Relaxed structures: Fm-3m BaS(100) on P63mc GaN(10-10)

5 cells of BaS(100) on 6 of GaN(10-10), with [001] along [1-210]; the film is strained by −0.4% and −2.6% in the plane and +0.8% along its normal. The learned potential PET-MAD placed the film on the substrate, for up to three pairs of terminations. DFT then relaxed up to 6 Å on each side of the interface, with the rest of the substrate held and the rest of the film rigid, and the same atoms of each slab alone.

The interface (30 Ba, 84 Ga, 84 N and 30 S atoms), relaxed in r2SCAN+rVV10:
228
Lattice="-6.3647 0 0 -3.1824 -15.5482 0 0 0 50.4" pbc="T T F"
N -6.364 -12.324 7.119
N -3.182 -12.324 7.119
N -6.364 -7.141 7.119
N -3.182 -7.141 7.119
N -6.364 -1.958 7.119
N -3.182 -1.958 7.119
Ga -6.366 -10.533 7.383
Ga -3.184 -10.533 7.383
Ga -6.366 -5.351 7.383
Ga -3.184 -5.351 7.383
Ga -6.366 -0.168 7.383
Ga -3.184 -0.168 7.383
Ga -7.954 -12.943 7.923
Ga -4.772 -12.943 7.923
Ga -4.772 -7.76 7.923
Ga -1.59 -7.76 7.923
Ga -4.772 -2.578 7.923
Ga -1.59 -2.578 7.923
N -7.957 -14.89 7.997
N -4.774 -14.89 7.997
N -7.957 -9.707 7.997
N -4.774 -9.707 7.997
N -4.774 -4.525 7.997
N -1.592 -4.525 7.997
N -7.955 -12.325 9.844
N -4.773 -12.325 9.844
N -4.773 -7.143 9.844
N -1.59 -7.143 9.844
N -4.773 -1.96 9.844
N -1.59 -1.96 9.844
Ga -7.957 -10.385 9.898
Ga -4.774 -10.385 9.898
Ga -4.774 -5.203 9.898
Ga -1.592 -5.203 9.898
Ga -4.774 -0.02 9.898
Ga -1.592 -0.02 9.898
N -6.367 -14.902 10.761
N -3.184 -14.902 10.761
Ga -6.364 -12.943 10.751
Ga -3.181 -12.943 10.751
N -6.367 -9.719 10.761
N -3.184 -9.719 10.761
Ga -6.364 -7.76 10.751
Ga -3.181 -7.76 10.751
N -6.367 -4.537 10.761
N -3.184 -4.537 10.761
Ga -6.364 -2.577 10.751
Ga -3.181 -2.577 10.751
N -6.365 -12.318 12.6
N -3.182 -12.318 12.6
Ga -6.365 -10.366 12.6
Ga -3.182 -10.366 12.6
N -6.365 -7.135 12.6
N -3.182 -7.135 12.6
Ga -6.365 -5.183 12.6
Ga -3.182 -5.183 12.6
N -6.365 -1.953 12.6
N -3.182 -1.953 12.6
Ga -3.182 0 12.6
Ga 0 0 12.6
N -7.956 -14.909 13.519
N -4.774 -14.909 13.519
Ga -7.956 -12.957 13.519
Ga -4.774 -12.957 13.519
N -7.956 -9.727 13.519
N -4.774 -9.727 13.519
Ga -4.774 -7.774 13.519
Ga -1.591 -7.774 13.519
N -4.774 -4.544 13.519
N -1.591 -4.544 13.519
Ga -4.774 -2.592 13.519
Ga -1.591 -2.592 13.519
N -7.956 -12.318 15.356
N -4.774 -12.318 15.356
Ga -7.956 -10.366 15.356
Ga -4.774 -10.366 15.356
N -4.774 -7.135 15.356
N -1.591 -7.135 15.356
Ga -4.774 -5.183 15.356
Ga -1.591 -5.183 15.356
N -4.774 -1.953 15.356
N -1.591 -1.953 15.356
Ga -4.774 0 15.356
Ga -1.591 0 15.356
N -6.365 -14.909 16.275
N -3.182 -14.909 16.275
Ga -6.365 -12.957 16.275
Ga -3.182 -12.957 16.275
N -6.365 -9.727 16.275
N -3.182 -9.727 16.275
Ga -6.365 -7.774 16.275
Ga -3.182 -7.774 16.275
N -6.365 -4.544 16.275
N -3.182 -4.544 16.275
Ga -6.365 -2.592 16.275
Ga -3.182 -2.592 16.275
N -6.365 -12.318 18.112
N -3.182 -12.318 18.112
Ga -6.365 -10.366 18.112
Ga -3.182 -10.366 18.112
N -6.365 -7.135 18.112
N -3.182 -7.135 18.112
Ga -6.365 -5.183 18.112
Ga -3.182 -5.183 18.112
N -6.365 -1.953 18.112
N -3.182 -1.953 18.112
Ga -3.182 0 18.112
Ga 0 0 18.112
N -7.956 -14.909 19.031
N -4.774 -14.909 19.031
Ga -7.956 -12.957 19.031
Ga -4.774 -12.957 19.031
N -7.956 -9.727 19.031
N -4.774 -9.727 19.031
Ga -4.774 -7.774 19.031
Ga -1.591 -7.774 19.031
N -4.774 -4.544 19.031
N -1.591 -4.544 19.031
Ga -4.774 -2.592 19.031
Ga -1.591 -2.592 19.031
Ga -7.956 -15.525 20.869
N -7.948 -12.316 20.901
N -4.773 -12.306 20.858
Ga -7.948 -10.351 20.884
Ga -4.783 -10.353 20.868
N -4.782 -7.128 20.854
N -1.58 -7.14 20.892
Ga -4.784 -5.175 20.863
Ga -1.586 -5.176 20.887
N -1.583 -1.959 20.879
N -4.781 -1.932 20.853
Ga -1.593 -0.004 20.871
Ga -3.211 -7.786 21.737
N -3.201 -4.548 21.749
Ga -3.21 -2.611 21.726
N -6.363 -14.905 21.768
N -3.187 -14.909 21.769
Ga -6.325 -12.968 21.772
Ga -3.211 -12.969 21.751
N -6.355 -9.736 21.802
N -3.194 -9.73 21.757
Ga -6.328 -7.79 21.78
N -6.352 -4.553 21.795
Ga -6.334 -2.614 21.759
N -3.245 -12.303 23.647
Ga -3.218 -10.34 23.639
N -3.236 -7.101 23.596
Ga -3.238 -5.151 23.642
N -3.212 -1.934 23.573
Ga -6.375 -15.542 23.653
Ga -3.181 -15.534 23.65
N -6.274 -12.316 23.698
Ga -6.343 -10.35 23.729
N -6.298 -7.105 23.694
Ga -6.329 -5.141 23.729
N -6.333 -1.935 23.656
Ga -7.955 -13.04 24.104
Ga -7.97 -7.892 24.078
Ga -1.609 -2.771 24.11
N -7.983 -9.671 24.423
N -1.627 -4.55 24.41
N -4.785 -15.059 24.52
N -7.962 -14.827 24.475
Ga -4.723 -13.196 24.592
N -4.762 -9.751 24.555
Ga -4.721 -7.873 24.589
N -4.76 -4.483 24.578
Ga -4.74 -2.592 24.553
S -4.368 -1.531 26.795
S -4.333 -7.469 26.945
Ba -1.126 -1.198 27.024
S -4.305 -13.489 27.114
Ba -4.185 -10.509 27.131
Ba -7.455 -13.831 27.255
Ba -7.443 -7.519 27.338
Ba -4.162 -4.493 27.26
S -7.366 -10.765 27.519
S -0.959 -4.369 27.611
S -1.14 -1.19 30.314
S -7.492 -13.832 30.44
Ba -4.304 -13.658 30.422
S -7.483 -7.519 30.446
Ba -4.318 -1.361 30.418
Ba -7.452 -10.655 30.495
S -4.266 -10.567 30.52
Ba -4.297 -7.507 30.499
Ba -1.083 -4.357 30.533
S -4.257 -4.427 30.566
Ba -7.474 -13.73 33.686
S -4.292 -13.73 33.686
S -7.474 -10.621 33.686
Ba -4.292 -10.621 33.686
Ba -7.474 -7.511 33.686
S -4.292 -7.511 33.686
Ba -4.292 -4.401 33.686
S -1.109 -4.401 33.686
S -4.292 -1.292 33.686
Ba -1.109 -1.292 33.686
S -7.474 -13.73 36.905
Ba -4.292 -13.73 36.905
Ba -7.474 -10.621 36.905
S -4.292 -10.621 36.905
S -7.474 -7.511 36.905
Ba -4.292 -7.511 36.905
S -4.292 -4.401 36.905
Ba -1.109 -4.401 36.905
Ba -4.292 -1.292 36.905
S -1.109 -1.292 36.905
Ba -7.469 -13.728 40.128
S -4.29 -13.726 40.137
S -7.473 -10.617 40.137
Ba -4.287 -10.619 40.128
Ba -7.469 -7.509 40.128
S -4.29 -7.507 40.137
Ba -4.287 -4.399 40.128
S -1.108 -4.397 40.137
S -4.29 -1.288 40.137
Ba -1.104 -1.29 40.128
S -7.469 -13.731 43.278
Ba -4.287 -13.733 43.293
Ba -7.47 -10.623 43.293
S -4.287 -10.621 43.278
S -7.469 -7.511 43.278
Ba -4.287 -7.513 43.293
S -4.287 -4.402 43.278
Ba -1.105 -4.404 43.293
Ba -4.287 -1.294 43.293
S -1.104 -1.292 43.278

The strained slab of Fm-3m BaS(100) alone (30 Ba and 30 S atoms), relaxed in r2SCAN+rVV10:
60
Lattice="-6.3647 0 0 -3.1824 -15.5482 0 0 0 30.24" pbc="T T F"
Ba -7.463 -13.746 7.124
S -4.28 -13.744 7.139
S -7.462 -10.635 7.139
Ba -4.281 -10.637 7.124
Ba -7.463 -7.527 7.124
S -4.28 -7.525 7.139
Ba -4.281 -4.417 7.124
S -1.097 -4.415 7.139
S -4.28 -1.306 7.139
Ba -1.098 -1.308 7.124
S -7.468 -13.742 10.279
Ba -4.285 -13.744 10.287
Ba -7.467 -10.634 10.287
S -4.286 -10.632 10.279
S -7.468 -7.523 10.279
Ba -4.285 -7.524 10.287
S -4.286 -4.413 10.279
Ba -1.102 -4.415 10.287
Ba -4.285 -1.305 10.287
S -1.103 -1.303 10.279
Ba -7.468 -13.744 13.51
S -4.286 -13.744 13.51
S -7.468 -10.634 13.51
Ba -4.286 -10.634 13.51
Ba -7.468 -7.525 13.51
S -4.286 -7.525 13.51
Ba -4.286 -4.415 13.51
S -1.103 -4.415 13.51
S -4.286 -1.306 13.51
Ba -1.103 -1.306 13.51
S -7.468 -13.744 16.729
Ba -4.286 -13.744 16.729
Ba -7.468 -10.634 16.729
S -4.286 -10.634 16.729
S -7.468 -7.525 16.729
Ba -4.286 -7.525 16.729
S -4.286 -4.415 16.729
Ba -1.103 -4.415 16.729
Ba -4.286 -1.306 16.729
S -1.103 -1.306 16.729
Ba -7.463 -13.742 19.951
S -4.284 -13.74 19.961
S -7.467 -10.63 19.961
Ba -4.281 -10.632 19.951
Ba -7.463 -7.523 19.951
S -4.284 -7.521 19.961
Ba -4.281 -4.413 19.951
S -1.102 -4.411 19.961
S -4.284 -1.302 19.961
Ba -1.098 -1.303 19.951
S -7.463 -13.745 23.101
Ba -4.281 -13.746 23.116
Ba -7.464 -10.637 23.116
S -4.281 -10.635 23.101
S -7.463 -7.525 23.101
Ba -4.281 -7.527 23.116
S -4.281 -4.415 23.101
Ba -1.099 -4.418 23.116
Ba -4.281 -1.308 23.116
S -1.098 -1.306 23.101
